Relaxed structures from a DFT study of SiH(NMe2)3 adsorbed on bare monoclinic HfO2(-111)

They can include metastable forms and reference structures, such as a clean host or a free molecule. Learned potentials proposed many of the starting structures, and made any amorphous part.

A slab (C6H19Hf36N3O72Si), relaxed in r2SCAN+rVV10 with the first 36 atoms held:
137
Lattice="11.8704 0 0 -4.9449 11.0328 0 0 0 30" pbc="T T F"
O 7.925 3.174 5
O 2.319 6.852 5
O -3.286 10.529 5
O 10.59 0.415 5.448
O 4.985 4.093 5.448
O -0.62 7.771 5.448
O 4.385 0.5 5.553
O -1.22 4.177 5.553
O 5.045 7.855 5.553
O 8.164 0.628 5.949
Hf 9.442 2.306 5.904
O 2.559 4.306 5.949
Hf 3.837 5.984 5.904
O -3.046 7.983 5.949
Hf -1.768 9.662 5.904
O 1.771 1.988 6.135
O 8.036 5.665 6.135
O 2.431 9.343 6.135
Hf 3.791 2.556 6.16
Hf -1.815 6.234 6.16
Hf 4.451 9.911 6.16
Hf 6.25 0.095 6.445
Hf 0.579 0.316 6.425
Hf 0.645 3.773 6.445
Hf 6.844 3.994 6.425
Hf 6.91 7.45 6.445
Hf 1.239 7.671 6.425
O 5.826 2.099 6.943
O 0.221 5.776 6.943
O 6.486 9.454 6.943
O -0.571 2.208 7.154
O 5.695 5.886 7.154
O 0.089 9.564 7.154
O 8.513 3.061 7.492
O 2.908 6.738 7.492
O -2.697 10.416 7.492
O 3.732 2.899 8.136
O -1.868 6.568 8.124
O 4.396 10.239 8.129
O 6.638 0.172 8.498
O 1.04 3.852 8.502
O 7.29 7.538 8.495
O 0.232 0.268 8.73
O 6.49 3.948 8.739
O 0.891 7.615 8.734
Hf 5.476 2.032 9.043
Hf -0.11 5.695 9.031
Hf 6.147 9.378 9.028
O 4.216 0.425 9.186
O -1.388 4.109 9.198
O 4.872 7.786 9.219
Hf -0.284 2.242 9.268
Hf 5.976 5.926 9.306
Hf 0.376 9.59 9.265
Hf 8.537 3.542 9.49
Hf 2.936 7.197 9.51
Hf -2.667 10.897 9.495
O 9.639 1.672 9.559
O 4.037 5.347 9.588
O -1.566 9.029 9.562
Hf 8.372 0.083 9.727
Hf -2.837 7.441 9.722
Hf 2.788 3.745 9.775
O 8.028 5.524 10.039
O 1.764 1.842 10.067
O 2.433 9.176 10.054
O 7.223 1.925 10.268
O 1.616 5.593 10.284
O -3.996 9.271 10.272
O -1.1 6.575 10.618
O 5.19 10.258 10.634
O 4.514 2.855 10.657
O -0.278 2.687 11.279
O 5.98 6.384 11.319
O 0.409 10.071 11.274
O 8.837 3.569 11.605
O -2.38 10.89 11.59
O 3.228 7.232 11.695
O 8.029 0.02 11.805
O -3.171 7.369 11.817
O 2.462 3.694 11.891
Hf 1.409 1.786 12.334
Hf 7.612 2.007 12.315
Hf 7.663 5.463 12.304
Hf 2.082 9.138 12.321
Hf -3.591 9.363 12.321
Hf 1.972 5.689 12.363
O 0.236 0.128 12.638
O 6.496 3.781 12.606
Hf -1.163 6.893 12.585
O 0.853 7.472 12.615
Hf 5.134 10.633 12.589
Hf 4.494 3.144 12.71
O 0.038 5.146 12.702
O 5.723 1.443 12.888
Hf -1.199 3.481 12.852
O 6.373 8.87 12.89
Hf -0.533 10.784 12.865
Hf 5.099 7.245 12.983
O 9.468 1.609 13.231
O -1.741 8.962 13.238
O 3.256 1.583 13.284
O 3.963 5.239 13.27
O -2.346 5.361 13.326
O 3.946 9.129 13.284
O 0.342 2.64 13.768
O 6.679 6.316 13.77
O 1 9.927 13.772
H 2.027 5.419 14.393
H 6.362 4.606 14.996
Si 3.457 5.184 15.006
H 2.224 7.701 14.996
N 4.474 3.634 15.124
N 4.192 6.866 15.221
H 6.428 2.859 15.331
C 5.889 3.791 15.538
H 0.614 5.105 15.639
H 3.44 8.802 15.624
H 4.445 1.607 15.652
H 2.852 2.385 15.687
C 3.092 7.771 15.653
C 3.906 2.522 15.913
H 6.127 6.421 15.984
H 5.626 8.099 16.144
C 5.282 7.062 16.206
N 2.529 4.97 16.489
H 5.961 3.974 16.617
C 1.096 5.104 16.617
H 2.767 7.519 16.667
H 4.03 2.687 16.986
H 0.81 6.029 17.145
H 0.679 4.26 17.184
H 4.923 6.893 17.226
H 4.234 4.76 17.708
C 3.153 4.883 17.791
H 2.763 4.034 18.37
H 2.971 5.789 18.391

A slab (C6H19Hf36N3O72Si), relaxed in r2SCAN+rVV10 with the first 36 atoms held:
137
Lattice="11.8704 0 0 -4.9449 11.0328 0 0 0 30" pbc="T T F"
O 7.925 3.174 5
O 2.319 6.852 5
O -3.286 10.529 5
O 10.59 0.415 5.448
O 4.985 4.093 5.448
O -0.62 7.771 5.448
O 4.385 0.5 5.553
O -1.22 4.177 5.553
O 5.045 7.855 5.553
O 8.164 0.628 5.949
Hf 9.442 2.306 5.904
O 2.559 4.306 5.949
Hf 3.837 5.984 5.904
O -3.046 7.983 5.949
Hf -1.768 9.662 5.904
O 1.771 1.988 6.135
O 8.036 5.665 6.135
O 2.431 9.343 6.135
Hf 3.791 2.556 6.16
Hf -1.815 6.234 6.16
Hf 4.451 9.911 6.16
Hf 6.25 0.095 6.445
Hf 0.579 0.316 6.425
Hf 0.645 3.773 6.445
Hf 6.844 3.994 6.425
Hf 6.91 7.45 6.445
Hf 1.239 7.671 6.425
O 5.826 2.099 6.943
O 0.221 5.776 6.943
O 6.486 9.454 6.943
O -0.571 2.208 7.154
O 5.695 5.886 7.154
O 0.089 9.564 7.154
O 8.513 3.061 7.492
O 2.908 6.738 7.492
O -2.697 10.416 7.492
O 3.74 2.896 8.129
O -1.865 6.568 8.129
O 4.395 10.259 8.129
O 6.643 0.181 8.5
O 1.033 3.86 8.503
O 7.296 7.537 8.494
O 0.228 0.273 8.744
O 6.49 3.94 8.732
O 0.887 7.619 8.731
Hf 5.489 2.019 9.026
Hf -0.113 5.703 9.031
Hf 6.132 9.394 9.05
O 4.217 0.429 9.187
O -1.39 4.112 9.203
O 4.87 7.781 9.176
Hf -0.295 2.253 9.32
Hf 5.982 5.925 9.264
Hf 0.383 9.6 9.274
Hf 8.541 3.546 9.491
Hf 2.936 7.22 9.499
Hf -2.667 10.878 9.477
O 9.641 1.684 9.602
O 4.042 5.349 9.581
O -1.559 9.025 9.571
Hf 2.775 3.768 9.732
Hf -2.84 7.436 9.728
Hf 8.398 0.059 9.767
O 1.787 1.831 10.034
O 8.022 5.525 10.027
O 2.416 9.189 10.048
O 7.226 1.925 10.273
O 1.616 5.598 10.278
O -3.976 9.273 10.259
O 4.515 2.875 10.642
O -1.086 6.562 10.643
O 5.146 10.205 10.648
O -0.217 2.736 11.326
O 6.007 6.428 11.27
O 0.402 10.084 11.287
O 8.82 3.63 11.631
O 3.218 7.242 11.617
O -2.36 10.938 11.609
O 2.427 3.674 11.825
O -3.183 7.375 11.81
O 3.066 11.021 11.861
Hf 1.478 1.714 12.21
Hf 7.591 2.018 12.29
Hf 7.657 5.488 12.322
Hf 1.995 5.674 12.328
Hf 2.086 9.134 12.347
Hf -3.618 9.364 12.31
O 0.197 0.124 12.395
Hf 4.462 3.235 12.608
O 6.47 3.808 12.589
Hf -1.137 6.927 12.603
O 0.876 7.463 12.624
Hf 5.122 10.613 12.719
O 6.373 8.832 12.849
O 5.708 1.486 12.879
Hf -1.293 3.537 12.932
O 0.1 5.129 12.892
Hf 5.071 7.171 12.863
Hf -0.512 10.826 12.883
O 9.48 1.635 13.065
O 3.856 5.277 13.226
O -1.734 8.959 13.209
O 3.276 1.689 13.3
O -2.353 5.421 13.303
O 3.922 9.003 13.345
O 0.354 2.45 13.803
O 6.579 6.277 13.772
O 0.997 9.944 13.785
H 1.082 0.587 14.848
N 10.598 0.056 15.014
H 8.331 2.752 15.021
H 8.663 0.91 15.193
Si -0.092 1.523 15.152
N 10.407 3.195 15.186
H 7.294 9.74 15.255
H 8.703 4.39 15.55
H -1.134 5.261 15.537
C 9.016 3.344 15.635
H 0.338 4.264 15.551
H 5.696 9.052 15.576
H 3.813 10.239 15.616
C 9.277 0.165 15.68
C 6.317 9.942 15.687
C -0.712 4.295 15.837
H 2.399 1.276 16.352
H 9.384 0.427 16.738
H 8.856 3.034 16.675
N 0.406 1.757 16.796
H 6.455 10.147 16.755
H -0.773 4.236 16.927
C 1.755 1.43 17.216
H 10.409 2.236 17.623
H 1.784 0.518 17.832
H 2.176 2.246 17.819
C -0.451 1.985 17.934
H 11.361 1.091 18.574
H -0.079 2.804 18.567

A slab (C6H19Hf36N3O72Si), relaxed in r2SCAN+rVV10 with the first 36 atoms held:
137
Lattice="11.8704 0 0 -4.9449 11.0328 0 0 0 30" pbc="T T F"
O 7.925 3.174 5
O 2.319 6.852 5
O -3.286 10.529 5
O 10.59 0.415 5.448
O 4.985 4.093 5.448
O -0.62 7.771 5.448
O 4.385 0.5 5.553
O -1.22 4.177 5.553
O 5.045 7.855 5.553
O 8.164 0.628 5.949
Hf 9.442 2.306 5.904
O 2.559 4.306 5.949
Hf 3.837 5.984 5.904
O -3.046 7.983 5.949
Hf -1.768 9.662 5.904
O 1.771 1.988 6.135
O 8.036 5.665 6.135
O 2.431 9.343 6.135
Hf 3.791 2.556 6.16
Hf -1.815 6.234 6.16
Hf 4.451 9.911 6.16
Hf 6.25 0.095 6.445
Hf 0.579 0.316 6.425
Hf 0.645 3.773 6.445
Hf 6.844 3.994 6.425
Hf 6.91 7.45 6.445
Hf 1.239 7.671 6.425
O 5.826 2.099 6.943
O 0.221 5.776 6.943
O 6.486 9.454 6.943
O -0.571 2.208 7.154
O 5.695 5.886 7.154
O 0.089 9.564 7.154
O 8.513 3.061 7.492
O 2.908 6.738 7.492
O -2.697 10.416 7.492
O 3.728 2.913 8.14
O -1.861 6.575 8.122
O 4.399 10.247 8.127
O 6.637 0.173 8.498
O 1.046 3.855 8.504
O 7.29 7.537 8.491
O 0.234 0.272 8.732
O 6.49 3.946 8.733
O 0.891 7.612 8.738
Hf 5.463 2.039 9.046
Hf -0.097 5.691 9.039
Hf 6.142 9.376 9.027
O 4.212 0.426 9.172
O -1.389 4.109 9.177
O 4.867 7.787 9.216
Hf -0.282 2.248 9.263
Hf 5.981 5.921 9.279
Hf 0.378 9.591 9.265
Hf 8.54 3.543 9.486
Hf 2.926 7.186 9.52
Hf -2.666 10.899 9.489
O 9.645 1.671 9.572
O 4.045 5.351 9.592
O -1.561 9.027 9.576
Hf 8.369 0.085 9.723
Hf -2.837 7.434 9.716
Hf 2.784 3.765 9.801
O 8.037 5.519 10.028
O 1.767 1.849 10.075
O 2.436 9.174 10.054
O 7.219 1.93 10.266
O 1.615 5.593 10.311
O -3.992 9.272 10.262
O -1.113 6.547 10.619
O 5.181 10.247 10.635
O 4.501 2.854 10.668
O -0.26 2.741 11.263
O 6.026 6.414 11.274
O 0.425 10.109 11.264
O 8.841 3.572 11.602
O -2.366 10.897 11.582
O 3.233 7.231 11.708
O 8.031 0.027 11.803
O -3.172 7.373 11.816
O 2.466 3.724 11.938
Hf 1.418 1.786 12.312
Hf 7.607 2.013 12.309
Hf 7.668 5.463 12.312
Hf 2.088 9.149 12.313
Hf -3.577 9.373 12.304
Hf 1.977 5.715 12.474
O 0.836 7.495 12.536
O 0.236 0.139 12.581
O 6.498 3.784 12.598
Hf -1.165 6.902 12.576
Hf 5.131 10.652 12.587
Hf 4.49 3.15 12.735
Hf -1.204 3.485 12.836
O 0.049 5.159 12.776
O 5.726 1.448 12.903
Hf 5.138 7.291 12.869
O 6.393 8.899 12.882
Hf -0.525 10.793 12.859
O 9.468 1.619 13.221
O 4.056 5.246 13.243
O -1.732 8.964 13.228
O 3.248 1.577 13.29
O -2.351 5.364 13.322
O 3.951 9.14 13.286
O 0.313 2.589 13.75
O 6.643 6.313 13.76
O 0.998 9.921 13.766
H 4.283 6.989 14.634
N 2.143 5.794 14.892
Si 3.955 5.493 14.987
N 4.46 3.655 15.106
H 1.303 3.842 15.091
H 6.453 4.419 15.102
H 2.455 7.908 15.075
H 0.783 7.379 15.242
H 6.308 2.654 15.338
H 0.216 5.161 15.452
C 1.818 7.121 15.475
H 2.709 2.537 15.59
C 5.872 3.631 15.579
C 1.251 4.822 15.557
H 4.226 1.664 15.725
C 3.746 2.632 15.896
H 5.708 7.584 15.913
H 1.473 4.755 16.627
N 4.492 6 16.575
H 1.944 7.098 16.563
H 5.923 3.768 16.663
C 5.352 7.134 16.838
H 3.801 2.834 16.969
H 6.24 6.82 17.406
H 4.835 7.904 17.429
H 3.361 4.589 17.659
C 4.112 5.359 17.816
H 4.967 4.901 18.339
H 3.679 6.098 18.505

A slab (C6H19Hf36N3O72Si), relaxed in r2SCAN+rVV10 with the first 36 atoms held:
137
Lattice="11.8704 0 0 -4.9449 11.0328 0 0 0 30" pbc="T T F"
O 7.925 3.174 5
O 2.319 6.852 5
O -3.286 10.529 5
O 10.59 0.415 5.448
O 4.985 4.093 5.448
O -0.62 7.771 5.448
O 4.385 0.5 5.553
O -1.22 4.177 5.553
O 5.045 7.855 5.553
O 8.164 0.628 5.949
Hf 9.442 2.306 5.904
O 2.559 4.306 5.949
Hf 3.837 5.984 5.904
O -3.046 7.983 5.949
Hf -1.768 9.662 5.904
O 1.771 1.988 6.135
O 8.036 5.665 6.135
O 2.431 9.343 6.135
Hf 3.791 2.556 6.16
Hf -1.815 6.234 6.16
Hf 4.451 9.911 6.16
Hf 6.25 0.095 6.445
Hf 0.579 0.316 6.425
Hf 0.645 3.773 6.445
Hf 6.844 3.994 6.425
Hf 6.91 7.45 6.445
Hf 1.239 7.671 6.425
O 5.826 2.099 6.943
O 0.221 5.776 6.943
O 6.486 9.454 6.943
O -0.571 2.208 7.154
O 5.695 5.886 7.154
O 0.089 9.564 7.154
O 8.513 3.061 7.492
O 2.908 6.738 7.492
O -2.697 10.416 7.492
O 3.736 2.884 8.128
O -1.873 6.577 8.135
O 4.397 10.246 8.124
O 6.63 0.183 8.495
O 1.033 3.85 8.498
O 7.305 7.53 8.502
O 0.231 0.26 8.734
O 6.497 3.946 8.73
O 0.885 7.625 8.738
Hf 5.487 2.022 9.028
Hf -0.129 5.71 9.042
Hf 6.155 9.373 9.031
O 4.212 0.431 9.219
O -1.389 4.103 9.186
O 4.877 7.787 9.197
Hf -0.284 2.235 9.265
Hf 5.982 5.92 9.268
Hf 0.371 9.604 9.305
Hf 8.543 3.541 9.494
Hf 2.932 7.219 9.49
Hf -2.669 10.875 9.51
O 9.644 1.673 9.562
O 4.034 5.349 9.559
O -1.569 9.025 9.588
Hf 8.373 0.086 9.722
Hf 2.767 3.761 9.727
Hf -2.818 7.423 9.775
O 2.422 9.202 10.039
O 1.773 1.821 10.054
O 8.029 5.52 10.067
O 7.214 1.916 10.272
O 1.618 5.603 10.268
O -3.99 9.271 10.284
O 4.53 2.903 10.634
O 5.166 10.253 10.618
O -1.091 6.533 10.656
O -0.251 2.716 11.274
O 5.987 6.365 11.279
O 0.375 10.062 11.319
O 8.83 3.534 11.59
O 3.232 7.246 11.605
O -2.377 10.909 11.695
O 8.039 0.013 11.817
O 2.424 3.698 11.805
O -3.143 7.371 11.891
Hf 1.422 1.783 12.322
Hf 7.619 2.008 12.321
Hf 7.674 5.463 12.334
Hf 2.008 5.684 12.314
Hf 2.059 9.141 12.303
Hf -3.633 9.366 12.363
O 0.193 0.116 12.615
Hf 4.474 3.277 12.589
O 6.501 3.806 12.638
O 0.891 7.458 12.604
Hf 5.102 10.57 12.585
Hf -1.111 6.821 12.709
O 6.304 8.823 12.703
O 5.713 1.515 12.89
Hf -1.194 3.428 12.865
O 0.119 5.12 12.887
Hf 5.066 7.159 12.852
Hf -0.506 10.923 12.983
O 9.469 1.607 13.238
O 3.862 5.286 13.231
O 3.285 1.773 13.284
O -2.349 5.261 13.284
O -1.642 8.916 13.27
O 3.92 9.039 13.326
O 0.339 2.572 13.772
O 6.607 6.317 13.768
O 1.074 9.994 13.77
H -3.577 9.095 14.392
H 1.563 0.341 14.994
H 0.759 8.289 14.992
Si -2.146 8.858 15.005
N -1.126 7.311 15.123
N -1.415 10.542 15.221
H 0.83 6.541 15.325
C 0.289 7.471 15.534
H 2.776 1.444 15.625
H -1.15 5.282 15.647
H 6.881 8.781 15.638
C 2.43 0.412 15.653
H 9.127 6.058 15.69
C -1.689 6.196 15.912
H 0.521 10.101 15.984
H 4.96 0.743 16.15
C -0.326 10.738 16.208
N -3.075 8.641 16.488
H 0.363 7.653 16.613
C 7.363 8.777 16.617
H 2.103 0.159 16.666
H -1.561 6.359 16.985
H 7.078 9.701 17.146
H 6.945 7.932 17.182
H -0.685 10.563 17.227
H -1.369 8.429 17.705
C -2.45 8.55 17.789
H -2.839 7.699 18.366
H -2.633 9.454 18.392

A slab (C6H19Hf36N3O72Si), relaxed in r2SCAN+rVV10 with the first 36 atoms held:
137
Lattice="11.8704 0 0 -4.9449 11.0328 0 0 0 30" pbc="T T F"
O 7.925 3.174 5
O 2.319 6.852 5
O -3.286 10.529 5
O 10.59 0.415 5.448
O 4.985 4.093 5.448
O -0.62 7.771 5.448
O 4.385 0.5 5.553
O -1.22 4.177 5.553
O 5.045 7.855 5.553
O 8.164 0.628 5.949
Hf 9.442 2.306 5.904
O 2.559 4.306 5.949
Hf 3.837 5.984 5.904
O -3.046 7.983 5.949
Hf -1.768 9.662 5.904
O 1.771 1.988 6.135
O 8.036 5.665 6.135
O 2.431 9.343 6.135
Hf 3.791 2.556 6.16
Hf -1.815 6.234 6.16
Hf 4.451 9.911 6.16
Hf 6.25 0.095 6.445
Hf 0.579 0.316 6.425
Hf 0.645 3.773 6.445
Hf 6.844 3.994 6.425
Hf 6.91 7.45 6.445
Hf 1.239 7.671 6.425
O 5.826 2.099 6.943
O 0.221 5.776 6.943
O 6.486 9.454 6.943
O -0.571 2.208 7.154
O 5.695 5.886 7.154
O 0.089 9.564 7.154
O 8.513 3.061 7.492
O 2.908 6.738 7.492
O -2.697 10.416 7.492
O 3.737 2.9 8.127
O -1.882 6.574 8.133
O 4.399 10.251 8.13
O 6.65 0.179 8.498
O 1.032 3.856 8.496
O 7.29 7.535 8.511
O 0.215 0.268 8.737
O 6.495 3.958 8.728
O 0.893 7.622 8.735
Hf 5.484 2.01 9.017
Hf -0.134 5.712 9.018
Hf 6.156 9.394 9.073
O 4.223 0.425 9.177
O -1.387 4.107 9.195
O 4.869 7.777 9.198
Hf -0.272 2.236 9.288
Hf 5.963 5.934 9.282
Hf 0.37 9.613 9.293
Hf 8.547 3.53 9.46
Hf 2.931 7.212 9.489
O -1.561 9.021 9.545
Hf -2.691 10.881 9.503
O 9.643 1.678 9.588
O 4.038 5.344 9.604
Hf 8.397 0.063 9.738
Hf 2.755 3.728 9.742
Hf -2.848 7.492 9.763
O 8.023 5.524 10.041
O 1.77 1.835 10.052
O 2.424 9.19 10.061
O 7.221 1.942 10.259
O 1.601 5.585 10.278
O -3.98 9.287 10.311
O 4.514 2.862 10.621
O -1.095 6.561 10.634
O 5.144 10.21 10.66
O -0.249 2.707 11.293
O 0.377 10.05 11.317
O 6.034 6.453 11.357
O 8.848 3.614 11.586
O 3.245 7.188 11.617
O -2.272 10.921 11.553
O 8.02 0.064 11.849
O 2.449 3.673 11.85
O -3.181 7.369 11.871
Hf 7.816 5.416 12.177
Hf 7.557 2.054 12.291
Hf 1.99 5.652 12.304
Hf 2.007 9.181 12.303
O 0.101 0.056 12.401
Hf 1.463 1.674 12.439
Hf -3.482 9.47 12.508
Hf 4.486 3.234 12.567
O 6.487 3.866 12.553
Hf -1.11 6.896 12.591
O 0.926 7.451 12.623
Hf 5.055 10.791 12.677
O 5.712 1.517 12.866
Hf -1.143 3.478 12.853
O 0.124 5.137 12.889
Hf 4.924 7.064 12.893
Hf -0.639 10.839 12.977
O -1.529 8.832 13.12
O 4.084 9.019 13.084
O 9.42 1.709 13.238
O 3.342 1.766 13.339
O 3.884 5.316 13.278
O -2.33 5.351 13.335
O 6.656 8.763 13.661
O 0.315 2.547 13.803
O 6.711 6.129 13.834
O 1.056 9.996 13.796
H 7.244 6.695 14.4
H 2.867 8.561 14.987
Si 5.94 8.917 15.123
H 3.123 10.482 15.104
N 5.264 10.563 15.097
H 0.341 0.262 15.243
H -3.017 8.925 15.228
N 4.748 7.586 15.321
H 10.956 1.469 15.45
H 2.785 6.842 15.407
C 3.308 7.785 15.599
C 11.226 0.443 15.686
H 8.791 0.942 15.694
C 3.948 10.889 15.688
H 4.697 5.531 15.77
H 6.23 6.305 16.189
C 5.155 6.437 16.171
C -3.344 8.795 16.262
N 7.084 8.686 16.363
H -2.856 7.902 16.676
H 3.145 8.037 16.653
H 3.865 10.534 16.722
H 11.282 0.312 16.772
H -2.974 9.672 16.809
H 4.803 6.586 17.196
C 6.626 8.688 17.74
H 5.534 8.703 17.791
H 6.973 7.797 18.279
H 6.995 9.57 18.278
